Relaxed surfaces of CoNaNi2O4 (Cmmm)

Miller indices refer to the conventional cell with roughly a = 8.4 Å, b = 6.1 Å, c = 2.9 Å. A slab's termination, or an adsorbate's site, needn't be the most stable one. Unless it was free, the lattice is the bulk crystal's, which may come from another functional.

A (021) slab with CO added as an adsorbate (CCo4Na4Ni8O17), relaxed in RPBE with the first 16 atoms held:
34
Lattice="6.0329 0 0 0.0071 6.0328 0 0 0 21.5756" pbc="T T F"
Na 3.038 3.036 5.915
O 1.333 1.34 6.151
Co 0.011 0.017 6.434
Ni 2.997 0.041 6.413
O 4.674 1.387 6.409
Ni 0.047 2.999 6.415
O 1.396 4.677 6.415
O 4.671 4.661 6.49
O 5.957 5.945 8.343
Na 1.594 1.591 8.442
Ni 4.572 1.586 8.453
O 5.961 3.217 8.488
Ni 1.592 4.569 8.456
Co 4.59 4.583 8.476
O 3.229 5.96 8.488
O 3.224 3.22 8.629
O 4.514 4.508 10.438
Na 0.11 0.109 10.617
Ni 3.15 0.118 10.614
O 4.509 1.774 10.577
Ni 0.122 3.149 10.615
Co 3.148 3.143 10.601
O 1.781 4.506 10.576
O 1.766 1.763 10.793
O 3.084 0.307 12.649
Ni 4.767 1.646 12.623
O 0.313 3.082 12.649
O 3.098 3.092 12.556
Ni 1.652 4.763 12.623
Co 1.727 1.723 12.797
O 0.33 0.329 12.893
Na 4.703 4.695 13.218
C 1.742 1.736 14.547
O 1.737 1.727 15.704

A (021) slab with CO added as an adsorbate (CCo4Na4Ni8O17), relaxed in RPBE with the first 16 atoms held:
34
Lattice="6.0329 0 0 0.0071 6.0328 0 0 0 21.5756" pbc="T T F"
Na 3.038 3.036 5.915
O 1.333 1.34 6.151
Co 0.011 0.017 6.434
Ni 2.997 0.041 6.413
O 4.674 1.387 6.409
Ni 0.047 2.999 6.415
O 1.396 4.677 6.415
O 4.671 4.661 6.49
O 5.957 5.945 8.343
Na 1.594 1.591 8.442
Ni 4.572 1.586 8.453
O 5.961 3.217 8.488
Ni 1.592 4.569 8.456
Co 4.59 4.583 8.476
O 3.229 5.96 8.488
O 3.224 3.22 8.629
O 4.516 4.492 10.447
Na 0.119 0.077 10.635
Ni 3.156 0.091 10.608
O 4.512 1.751 10.551
Co 3.152 3.128 10.598
Ni 0.12 3.153 10.61
O 1.788 1.767 10.713
O 1.784 4.509 10.681
O 3.074 0.314 12.629
Ni 4.719 1.639 12.64
Co 1.668 1.653 12.609
O 0.275 2.998 12.621
O 3.106 2.996 12.56
O 0.293 0.414 12.905
Ni 1.708 4.641 12.871
Na 4.71 4.683 13.104
C 1.675 4.697 14.701
O 1.611 4.79 15.85

A (021) slab with H2O added as an adsorbate (Co4H2Na4Ni8O17), relaxed in RPBE with the first 16 atoms held:
35
Lattice="6.0329 0 0 0.0071 6.0328 0 0 0 21.5756" pbc="T T F"
Na 3.038 3.036 5.915
O 1.333 1.34 6.151
Co 0.011 0.017 6.434
Ni 2.997 0.041 6.413
O 4.674 1.387 6.409
Ni 0.047 2.999 6.415
O 1.396 4.677 6.415
O 4.671 4.661 6.49
O 5.957 5.945 8.343
Na 1.594 1.591 8.442
Ni 4.572 1.586 8.453
O 5.961 3.217 8.488
Ni 1.592 4.569 8.456
Co 4.59 4.583 8.476
O 3.229 5.96 8.488
O 3.224 3.22 8.629
O 4.511 4.506 10.442
Na 0.106 0.108 10.643
Ni 3.151 0.109 10.611
O 4.511 1.77 10.581
Co 3.145 3.141 10.595
Ni 0.112 3.151 10.624
O 1.768 4.501 10.578
O 1.767 1.767 10.778
O 3.059 0.303 12.638
Ni 4.713 1.655 12.645
O 3.076 3.07 12.558
Ni 1.668 4.73 12.64
Co 1.711 1.705 12.693
O 0.311 3.063 12.68
O 0.324 0.319 12.952
Na 4.683 4.689 13.102
H 0.889 0.902 14.481
O 1.564 1.592 14.784
H 1.024 2.383 14.962

A (021) slab with H2O added as an adsorbate (Co4H2Na4Ni8O17), relaxed in RPBE with the first 16 atoms held:
35
Lattice="6.0329 0 0 0.0071 6.0328 0 0 0 21.5756" pbc="T T F"
Na 3.038 3.036 5.915
O 1.333 1.34 6.151
Co 0.011 0.017 6.434
Ni 2.997 0.041 6.413
O 4.674 1.387 6.409
Ni 0.047 2.999 6.415
O 1.396 4.677 6.415
O 4.671 4.661 6.49
O 5.957 5.945 8.343
Na 1.594 1.591 8.442
Ni 4.572 1.586 8.453
O 5.961 3.217 8.488
Ni 1.592 4.569 8.456
Co 4.59 4.583 8.476
O 3.229 5.96 8.488
O 3.224 3.22 8.629
O 4.509 4.498 10.449
Ni 3.147 0.096 10.626
O 4.506 1.752 10.577
Co 3.146 3.131 10.589
Ni 0.109 3.15 10.613
O 1.777 4.504 10.615
Na 0.106 0.088 10.654
O 1.783 1.768 10.72
Co 1.661 1.682 12.625
O 0.302 3.038 12.637
O 3.071 3.032 12.564
O 3.022 0.306 12.682
Ni 4.694 1.657 12.665
Ni 1.685 4.651 12.731
O 0.271 0.4 12.962
Na 4.68 4.666 13.12
H 0.787 5.81 14.415
O 1.206 5.051 14.95
H 1.948 5.461 15.423

A (021) slab with H2O added as an adsorbate (Co4H2Na4Ni8O17), relaxed in RPBE with the first 16 atoms held:
35
Lattice="6.0329 0 0 0.0071 6.0328 0 0 0 21.5756" pbc="T T F"
Na 3.038 3.036 5.915
O 1.333 1.34 6.151
Co 0.011 0.017 6.434
Ni 2.997 0.041 6.413
O 4.674 1.387 6.409
Ni 0.047 2.999 6.415
O 1.396 4.677 6.415
O 4.671 4.661 6.49
O 5.957 5.945 8.343
Na 1.594 1.591 8.442
Ni 4.572 1.586 8.453
O 5.961 3.217 8.488
Ni 1.592 4.569 8.456
Co 4.59 4.583 8.476
O 3.229 5.96 8.488
O 3.224 3.22 8.629
O 4.508 4.502 10.438
Ni 3.158 0.099 10.628
O 4.509 1.764 10.586
Co 3.146 3.14 10.592
Ni 0.104 3.155 10.628
O 1.77 4.504 10.587
Na 0.092 0.091 10.659
O 1.782 1.777 10.733
Co 1.685 1.685 12.64
O 3.068 3.061 12.57
O 3.044 0.307 12.67
Ni 4.714 1.652 12.657
O 0.313 3.044 12.67
Ni 1.662 4.709 12.66
O 0.353 0.358 12.961
Na 4.651 4.646 13.397
H 0.057 0.025 14.731
O 5.689 5.525 15.468
H 5.395 0.14 16.129
